Relaxed structures: Fm-3m NaCl(100) on P21/c Ca3WO6(001)

2 cells of NaCl(100) on 1 of Ca3WO6(001), with [010] along [100]; the film is strained by +4.7% and −0.6% in the plane and −0.5% along its normal. The learned potential PET-MAD placed the film on the substrate, for up to three pairs of terminations. DFT then relaxed up to 6 Å on each side of the interface, with the rest of the substrate held and the rest of the film rigid, and the same atoms of each slab alone.

The strained slab of Fm-3m NaCl(100) alone (14 Cl and 14 Na atoms), relaxed in r2SCAN+rVV10:
28
Lattice="5.5181 0 0 0 5.8114 0 0 0 30.24" pbc="T T F"
Cl 5.467 2.863 6.788
Cl 2.708 5.771 6.791
Na 2.709 2.868 6.893
Na 5.469 5.784 6.897
Na 5.47 2.847 9.57
Cl 2.709 2.856 9.607
Na 2.709 5.761 9.57
Cl 5.469 5.763 9.608
Na 2.705 2.865 12.357
Cl 5.464 2.865 12.357
Cl 2.705 5.771 12.357
Na 5.464 5.771 12.357
Cl 2.705 2.865 15.117
Na 5.464 2.865 15.117
Na 2.705 5.771 15.117
Cl 5.464 5.771 15.117
Na 2.705 2.865 17.878
Cl 5.464 2.865 17.878
Cl 2.705 5.771 17.878
Na 5.464 5.771 17.878
Cl 2.709 2.863 20.628
Cl 5.468 5.769 20.628
Na 5.476 2.873 20.658
Na 2.717 5.778 20.658
Na 2.709 2.867 23.348
Na 5.468 5.773 23.348
Cl 5.468 2.864 23.452
Cl 2.709 5.77 23.452

The interface (15 Ca, 14 Cl, 14 Na, 30 O and 5 W atoms), relaxed in r2SCAN+rVV10:
78
Lattice="5.5181 0 0 0 5.8114 0 0 0 50.4" pbc="T T F"
O 0.672 5.48 6.56
Ca 2.68 0.311 6.9
O 2.389 2.595 6.882
Ca 0.253 3.37 6.925
O 3.769 4.553 8.176
O 4.558 1.985 8.359
Ca 0.073 0.022 8.688
W 2.929 2.909 8.682
O 1.299 3.881 9.065
O 2.031 1.234 9.165
O 3.476 3.202 10.51
Ca 0.183 2.562 10.636
Ca 2.757 5.456 10.735
O 4.964 0.319 10.895
O 0.994 4.208 12.112
O 1.647 1.016 12.274
W 0.073 0 12.679
Ca 2.833 2.906 12.679
O 4.019 4.796 13.083
O 4.671 1.604 13.245
O 0.702 5.5 14.473
Ca 2.913 0.348 14.622
Ca 5.487 3.253 14.719
O 2.18 2.595 14.867
O 3.729 4.51 16.096
O 4.381 1.89 16.258
Ca 0.049 0 16.662
W 2.808 2.906 16.662
O 1.235 3.922 17.066
O 1.887 1.302 17.229
O 3.436 3.217 18.457
Ca 0.129 2.558 18.606
Ca 2.703 5.464 18.702
O 4.915 0.311 18.851
O 0.945 4.208 20.079
O 1.593 1.011 20.224
Ca 2.793 2.887 20.585
W 0.034 0.004 20.658
O 3.988 4.763 21.086
O 4.605 1.592 21.201
O 0.653 5.537 22.462
Ca 2.913 0.289 22.651
O 2.054 2.586 22.714
Ca 5.352 3.29 22.714
O 4.244 1.843 24.124
O 3.721 4.413 24.127
W 2.615 2.873 24.424
Ca 0.052 0.085 24.71
O 1.126 3.852 24.9
O 1.961 1.282 25.12
Na 0.356 3.103 27.024
Na 2.759 0.342 27.114
Cl 3.158 3.268 27.153
Cl 5.508 0.253 27.414
Cl 2.892 0.3 29.982
Cl 0.221 3.183 29.958
Na 2.979 3.205 29.974
Na 0.141 0.277 30.07
Cl 0.178 0.289 32.764
Na 2.938 0.289 32.764
Na 0.178 3.195 32.764
Cl 2.938 3.195 32.764
Na 0.178 0.289 35.525
Cl 2.938 0.289 35.525
Cl 0.178 3.195 35.525
Na 2.938 3.195 35.525
Cl 0.178 0.289 38.285
Na 2.938 0.289 38.285
Na 0.178 3.195 38.285
Cl 2.938 3.195 38.285
Cl 2.941 0.288 41.035
Cl 0.182 3.193 41.035
Na 0.191 0.297 41.066
Na 2.95 3.203 41.066
Na 2.942 0.292 43.756
Na 0.183 3.197 43.756
Cl 0.182 0.289 43.859
Cl 2.941 3.194 43.859
